Relaxed surfaces of Cu2WS4 (I-42m)

Miller indices refer to the conventional cell with roughly a = 5.4 Å, c = 10.5 Å. A slab's termination, or an adsorbate's site, needn't be the most stable one. Unless it was free, the lattice is the bulk crystal's, which may come from another functional.

A (001) slab (6 Cu, 12 S and 3 W atoms), relaxed in r2SCAN+D4:
21
Lattice="5.3992 0 0 0 5.3992 0 0 0 27.5066" pbc="T T F"
S 4.107 1.292 7.36
S 1.292 4.107 7.36
W 0 0 8.641
Cu 2.7 0 8.655
Cu 0 2.7 8.655
S 1.284 1.284 9.938
S 4.115 4.115 9.938
S 3.988 1.411 12.466
S 1.411 3.988 12.466
Cu 2.7 0 13.753
Cu 0 2.7 13.753
W 2.7 2.7 13.753
S 1.411 1.411 15.041
S 3.988 3.988 15.041
S 4.115 1.284 17.568
S 1.284 4.115 17.568
W 0 0 18.866
Cu 2.7 0 18.851
Cu 0 2.7 18.851
S 1.292 1.292 20.147
S 4.107 4.107 20.147
